Relaxed structures from a DFT study of these cases:
- N on C's site with added H near the interface of SiO2 on 4H-SiC(11-20)
- N on C's site near the interface of SiO2 on 4H-SiC(11-20)

They can include metastable forms and reference structures, such as a clean host or a free molecule. Learned potentials proposed many of the starting structures, and made any amorphous part.

A periodic cell (C80H4O57Si106), relaxed in r2SCAN:
247
Lattice="10.6618 0 0 0 10.0772 0 0.455 0.5969 26.1351" pbc="T T T"
C 8.111 2.131 0.516
Si 2.818 0.175 0.611
C 2.835 2.096 0.58
C 4.566 7.096 0.643
C 6.43 9.539 0.625
Si 8.132 0.231 0.712
Si 4.583 5.205 0.702
C 10.065 7.239 0.735
Si 6.358 7.643 0.657
C 1.1 9.531 0.746
Si 1.032 2.653 0.767
Si 6.341 2.745 0.761
C 0.948 4.549 0.77
C 6.35 4.617 0.805
Si 9.935 5.371 0.773
Si 1.19 7.687 0.878
Si 9.036 2.749 2.128
Si 0.143 0.191 2.216
Si 5.466 0.169 2.162
Si 3.713 2.689 2.176
C 3.702 4.572 2.228
C 7.288 7.128 2.214
Si 3.737 7.732 2.237
Si 9.065 7.791 2.227
C 3.692 9.636 2.183
C 9.033 9.678 2.223
C 0.135 2.076 2.26
C 5.477 2.058 2.251
C 9.044 4.64 2.258
Si 1.929 5.183 2.278
Si 7.266 5.244 2.297
C 2.001 7.053 2.361
Si 2.822 0.188 3.735
C 2.814 2.081 3.732
C 8.153 2.109 3.713
C 6.379 9.636 3.719
Si 8.149 0.216 3.751
Si 1.033 2.701 3.789
Si 6.371 2.703 3.774
C 1.038 4.583 3.81
C 6.37 4.593 3.804
Si 4.598 5.22 3.771
Si 9.931 5.233 3.796
C 4.633 7.12 3.763
C 9.937 7.135 3.775
Si 1.058 7.74 3.815
Si 6.4 7.753 3.757
C 1.049 9.63 3.754
Si 0.159 0.189 5.299
Si 5.49 0.189 5.275
C 0.153 2.08 5.321
C 5.488 2.082 5.308
Si 3.709 2.706 5.283
Si 9.041 2.715 5.284
C 3.712 4.596 5.31
C 9.043 4.601 5.323
Si 1.937 5.225 5.331
Si 7.266 5.229 5.327
C 1.947 7.12 5.34
C 7.278 7.125 5.301
Si 3.724 7.746 5.298
Si 9.049 7.755 5.308
C 3.714 9.634 5.275
C 9.04 9.646 5.29
Si 2.828 0.191 6.815
Si 8.158 0.194 6.83
C 2.824 2.086 6.826
C 8.154 2.089 6.831
Si 6.377 2.709 6.847
Si 4.606 5.23 6.848
C 4.612 7.124 6.834
C 9.942 7.128 6.844
Si 6.387 7.75 6.835
C 1.051 9.638 6.839
C 6.383 9.638 6.818
Si 1.046 2.709 6.857
C 1.05 4.597 6.867
C 6.38 4.598 6.86
Si 9.937 5.231 6.854
Si 1.057 7.749 6.864
C 3.721 9.638 8.345
Si 0.162 0.194 8.381
Si 5.497 0.192 8.359
C 0.159 2.088 8.402
C 5.491 2.087 8.387
Si 3.713 2.715 8.367
Si 9.045 2.712 8.378
C 3.721 4.601 8.389
C 9.05 4.6 8.387
Si 1.944 5.23 8.402
Si 7.274 5.231 8.391
C 1.948 7.126 8.399
C 7.28 7.126 8.373
Si 3.724 7.749 8.37
Si 9.056 7.751 8.379
C 9.05 9.64 8.367
C 2.823 2.096 9.897
C 8.155 2.086 9.919
Si 1.047 2.715 9.948
Si 6.38 2.712 9.93
C 1.058 4.602 9.944
C 6.389 4.599 9.932
Si 4.614 5.233 9.933
Si 9.945 5.231 9.919
C 4.62 7.124 9.9
C 9.953 7.125 9.912
Si 6.396 7.749 9.911
Si 1.067 7.752 9.939
C 1.057 9.645 9.918
C 6.392 9.64 9.895
Si 2.829 10.28 9.869
Si 8.168 10.268 9.905
Si 3.71 2.713 11.437
C 7.304 7.126 11.443
Si 3.731 7.761 11.439
C 3.726 9.638 11.367
C 9.069 9.638 11.434
Si 5.499 10.275 11.425
C 5.483 2.092 11.475
C 10.811 2.092 11.513
Si 9.04 2.712 11.459
C 3.732 4.608 11.484
C 9.06 4.597 11.453
Si 1.961 5.234 11.482
Si 7.279 5.233 11.467
C 1.962 7.128 11.48
Si 9.085 7.75 11.452
Si 10.836 10.268 11.468
C 2.78 2.028 12.909
C 4.66 7.17 12.923
C 6.423 9.658 12.933
Si 2.819 10.223 12.901
C 8.124 2.074 12.993
Si 6.36 2.717 13.032
C 1.112 4.619 13.046
C 6.386 4.613 13.027
Si 9.98 5.235 12.969
C 9.99 7.118 12.985
Si 6.407 7.778 12.966
C 1.058 9.62 13.012
Si 8.174 10.253 12.964
Si 1.055 2.724 13.068
Si 4.596 5.25 13.062
Si 1.114 7.741 13.052
C 3.949 9.429 14.135
Si 3.598 2.584 14.439
Si 9.014 2.733 14.45
C 9.064 4.611 14.48
Si 7.314 5.303 14.504
C 7.311 7.162 14.493
Si 9.06 7.702 14.496
C 9.057 9.56 14.456
Si 5.564 10.213 14.503
Si 10.773 10.208 14.535
C 5.382 2.034 14.557
C 10.762 2.029 14.606
C 3.742 4.491 14.607
Si 2.007 5.305 14.61
C 1.992 7.174 14.64
Si 3.611 7.984 15.128
H 8.559 9.938 15.357
H 2.904 2.038 15.626
O 0.974 4.973 15.826
O 9.758 6.92 15.816
O 4.883 7.188 15.795
O 6.235 9.452 15.8
O 5.49 2.673 15.874
O 6.468 4.979 15.867
Si 10.041 5.294 15.921
O 0.63 9.486 15.909
O 8.476 2.331 15.966
O 0.362 2.402 16.024
Si 5.01 4.274 16.002
Si 6.387 7.806 15.972
Si 1.466 8.126 16.223
O 2.979 8.673 16.503
Si 9.702 2.789 16.961
O 9.608 4.414 17.226
O 4.342 4.586 17.426
O 7.066 7.485 17.413
O 1.053 7.317 17.568
O 9.695 2.058 18.369
Si 7.089 8.105 18.924
Si 4.448 4.301 19.007
O 5.651 8.842 19.04
O 8.436 9.012 19.048
Si 1.441 7.717 19.091
O 3.026 8.012 19.211
O 3.935 2.821 19.321
O 6 4.416 19.425
O 0.469 8.966 19.438
O 3.675 10.411 19.562
O 3.558 5.35 19.831
Si 4.219 8.932 19.782
Si 9.268 2.161 19.925
O 7.715 2.539 20.061
O 1.194 6.48 20.112
Si 9.679 9.28 20.072
Si 3.256 1.701 20.238
O 7.207 7.089 20.169
O 1.658 1.929 20.272
O 9.566 0.725 20.562
Si 6.811 3.731 20.646
O 10.146 3.224 20.762
Si 2.371 5.671 20.885
Si 0.957 2.917 21.341
O 4.45 8.587 21.348
O 7.706 4.862 21.351
O 9.603 8.419 21.42
O 1.755 4.311 21.471
Si 7.157 6.351 21.609
O 5.774 3.215 21.746
O 3.695 1.722 21.793
O 5.629 6.362 22.149
O 3 6.521 22.113
Si 4.367 7.348 22.383
Si 4.965 2.179 22.66
O 0.98 2.234 22.821
O 8.073 6.973 22.789
Si 8.933 8.338 22.872
O 5.873 0.905 22.996
O 7.938 9.556 23.193
Si 7.162 0.675 23.941
O 8.057 2.033 23.922
O 4.42 7.924 23.89
O 4.516 2.891 24.026
O 10.042 3.766 24.046
O 10.119 8.278 23.977
Si 0.852 3.111 24.173
O 2.215 4.007 24.339
O 7.599 4.571 24.432
Si 8.64 3.306 24.738
Si 3.638 3.673 25.114
Si 3.975 8.369 25.366
Si 10.313 8.994 25.406
O 6.466 10.508 25.408
O 4.325 5.102 25.517
Si 7.784 5.81 25.494
O 7.469 7.436 25.464
O 0.984 9.965 25.517
O 3.879 10.008 25.468
O 9.164 10.134 25.527
O 0.756 2.455 25.654
H 6.02 2.91 25.733
O 9.394 5.666 25.669
O 2.49 7.755 25.695
H 1.93 5.54 26.033
